Relaxed crystal structures

NiV4S8 (P-1), relaxed in r2SCAN:
{"group": "P-1", "cell": {"a": 6.551, "b": 6.589, "c": 6.67, "alpha": 104.04, "beta": 105.54, "gamma": 118.3}, "sites": [["Ni", "1a", 0, 0, 0], ["V", "2i", 0.2221, 0.7036, 0.9637], ["V", "2i", 0.2232, 0.7262, 0.5065], ["S", "2i", 0.2135, 0.456, 0.1745], ["S", "2i", 0.2144, 0.4403, 0.6593], ["S", "2i", 0.2948, 0.0333, 0.837], ["S", "2i", 0.3011, 0.0115, 0.318]]}

CoTi4S8 (C2/m), relaxed in r2SCAN:
{"group": "C2/m", "cell": {"a": 11.813, "b": 6.829, "c": 8.223, "beta": 136.21}, "sites": [["Co", "2a", 0, 0, 0], ["Ti", "4i", 0.2514, 0, 0.5079], ["Ti", "4h", 0, 0.242, 0.5], ["S", "4i", 0.2931, 0, 0.2571], ["S", "4i", 0.7902, 0, 0.2464], ["S", "8j", 0.0398, 0.2465, 0.2465]]}

NiZr4S8 (C2/m), relaxed in r2SCAN:
{"group": "C2/m", "cell": {"a": 12.554, "b": 7.273, "c": 8.563, "beta": 137.29}, "sites": [["Ni", "2a", 0, 0, 0], ["Zr", "4i", 0.2616, 0, 0.5252], ["Zr", "4h", 0, 0.2473, 0.5], ["S", "4i", 0.287, 0, 0.2514], ["S", "4i", 0.7896, 0, 0.24], ["S", "8j", 0.0383, 0.2384, 0.2404]]}

NiZr4S8 (F-43m), relaxed in r2SCAN:
{"group": "F-43m", "cell": {"a": 10.352}, "sites": [["Ni", "4a", 0, 0, 0], ["Zr", "16e", 0.6246, 0.6246, 0.6246], ["S", "16e", 0.3779, 0.3779, 0.3779], ["S", "16e", 0.8756, 0.8756, 0.8756]]}

NiZr4S8 (P3m1), relaxed in r2SCAN:
{"group": "P3m1", "cell": {"a": 7.353, "c": 5.857}, "sites": [["Ni", "1b", "1/3", "2/3", 0.364], ["Zr", "1a", 0, 0, 0.018], ["Zr", "3d", 0.4994, 0.5006, 0.0268], ["S", "3d", 0.1648, 0.8352, 0.275], ["S", "1c", "2/3", "1/3", 0.2705], ["S", "3d", 0.8334, 0.1666, 0.7781], ["S", "1b", "1/3", "2/3", 0.7625]]}

CoZr4S8 (Pm), relaxed in r2SCAN:
{"group": "Pm", "cell": {"a": 5.915, "b": 7.354, "c": 12.729, "beta": 90.05}, "sites": [["Co", "1a", 0, 0, 0], ["Co", "1b", 0.0418, 0.5, 0.5033], ["Zr", "1a", 0.3606, 0, 0.8302], ["Zr", "1a", 0.3689, 0, 0.3417], ["Zr", "1b", 0.3675, 0.5, 0.3408], ["Zr", "1b", 0.3758, 0.5, 0.8272], ["Zr", "2c", 0.362, 0.2542, 0.0886], ["Zr", "2c", 0.3702, 0.2549, 0.5824], ["S", "1a", 0.113, 0, 0.1701], ["S", "1a", 0.1254, 0, 0.6662], ["S", "1a", 0.6092, 0, 0.002], ["S", "1a", 0.6166, 0, 0.5013], ["S", "1b", 0.1181, 0.5, 0.1703], ["S", "1b", 0.1219, 0.5, 0.6699], ["S", "1b", 0.6049, 0.5, 0.0026], ["S", "1b", 0.6442, 0.5, 0.5016], ["S", "2c", 0.1178, 0.2474, 0.4183], ["S", "2c", 0.1184, 0.2532, 0.9162], ["S", "2c", 0.6078, 0.2481, 0.2513], ["S", "2c", 0.6157, 0.2482, 0.7527]]}

NiTi4S8 (C2/m), relaxed in r2SCAN:
{"group": "C2/m", "cell": {"a": 11.796, "b": 6.832, "c": 8.23, "beta": 136.21}, "sites": [["Ni", "2a", 0, 0, 0], ["Ti", "4i", 0.257, 0, 0.5174], ["Ti", "4h", 0, 0.2429, 0.5], ["S", "4i", 0.2923, 0, 0.2585], ["S", "4i", 0.7905, 0, 0.2459], ["S", "8j", 0.04, 0.2443, 0.2467]]}

NiZr4S8 (P3m1), relaxed in r2SCAN:
{"group": "P3m1", "cell": {"a": 7.31, "c": 11.665}, "sites": [["Ni", "1a", 0, 0, 0], ["Ni", "1b", "1/3", "2/3", 0.4285], ["Zr", "1a", 0, 0, 0.2575], ["Zr", "3d", 0.4971, 0.5029, 0.252], ["Zr", "1a", 0, 0, 0.7435], ["Zr", "3d", 0.5018, 0.4982, 0.7571], ["S", "3d", 0.8378, 0.1622, 0.1251], ["S", "1b", "1/3", "2/3", 0.1238], ["S", "3d", 0.1656, 0.8344, 0.3812], ["S", "1c", "2/3", "1/3", 0.3721], ["S", "3d", 0.8305, 0.1695, 0.6283], ["S", "1b", "1/3", "2/3", 0.6282], ["S", "3d", 0.1618, 0.8382, 0.881], ["S", "1c", "2/3", "1/3", 0.8825]]}

NiZr4S8 (P3m1), relaxed in r2SCAN:
{"group": "P3m1", "cell": {"a": 7.323, "c": 17.522}, "sites": [["Ni", "1a", 0, 0, 0], ["Ni", "1b", "1/3", "2/3", 0.2831], ["Ni", "1b", "1/3", "2/3", 0.617], ["Zr", "1a", 0, 0, 0.1705], ["Zr", "3d", 0.497, 0.503, 0.1662], ["Zr", "1a", 0, 0, 0.5004], ["Zr", "3d", 0.4995, 0.5005, 0.5034], ["Zr", "1a", 0, 0, 0.8281], ["Zr", "3d", 0.5017, 0.4983, 0.8372], ["S", "3d", 0.8382, 0.1618, 0.0819], ["S", "1b", "1/3", "2/3", 0.081], ["S", "3d", 0.1657, 0.8343, 0.2521], ["S", "1c", "2/3", "1/3", 0.2459], ["S", "3d", 0.8332, 0.1668, 0.4197], ["S", "1b", "1/3", "2/3", 0.4151], ["S", "3d", 0.1645, 0.8355, 0.5868], ["S", "1c", "2/3", "1/3", 0.5855], ["S", "3d", 0.8305, 0.1695, 0.7518], ["S", "1b", "1/3", "2/3", 0.7511], ["S", "3d", 0.1618, 0.8382, 0.9195], ["S", "1c", "2/3", "1/3", 0.9204]]}

NiZr4S8 (C2/m), relaxed in r2SCAN:
{"group": "I2/m", "cell": {"a": 12.721, "b": 7.346, "c": 11.891, "beta": 89.14}, "sites": [["Ni", "4i", 0.919, 0, 0.0753], ["Zr", "4i", 0.2499, 0, 0.2504], ["Zr", "4i", 0.751, 0, 0.2457], ["Zr", "8j", -0.0014, 0.2491, 0.247], ["S", "4i", 0.0887, 0, 0.1191], ["S", "4i", 0.5839, 0, 0.13], ["S", "4i", 0.5859, 0, 0.627], ["S", "4i", 0.0839, 0, 0.6295], ["S", "8j", 0.833, 0.2521, 0.1241], ["S", "8j", 0.3366, 0.2512, 0.1304]]}

NiZr4S8 (P21/m), relaxed in r2SCAN:
{"group": "P2_1/m", "cell": {"a": 12.735, "b": 7.35, "c": 5.858, "beta": 89.93}, "sites": [["Ni", "2e", 0.1681, 0.25, 0.1568], ["Zr", "2e", -0.0006, 0.25, 0.4916], ["Zr", "2e", 0.4982, 0.25, 0.4984], ["Zr", "4f", 0.2499, 0.0008, 0.4966], ["S", "4f", 0.0821, 0.9978, 0.248], ["S", "4f", 0.584, -0.0006, 0.255], ["S", "2e", 0.8331, 0.25, 0.2534], ["S", "2e", 0.3353, 0.25, 0.2457], ["S", "2e", 0.1664, 0.25, 0.7585], ["S", "2e", 0.666, 0.25, 0.745]]}
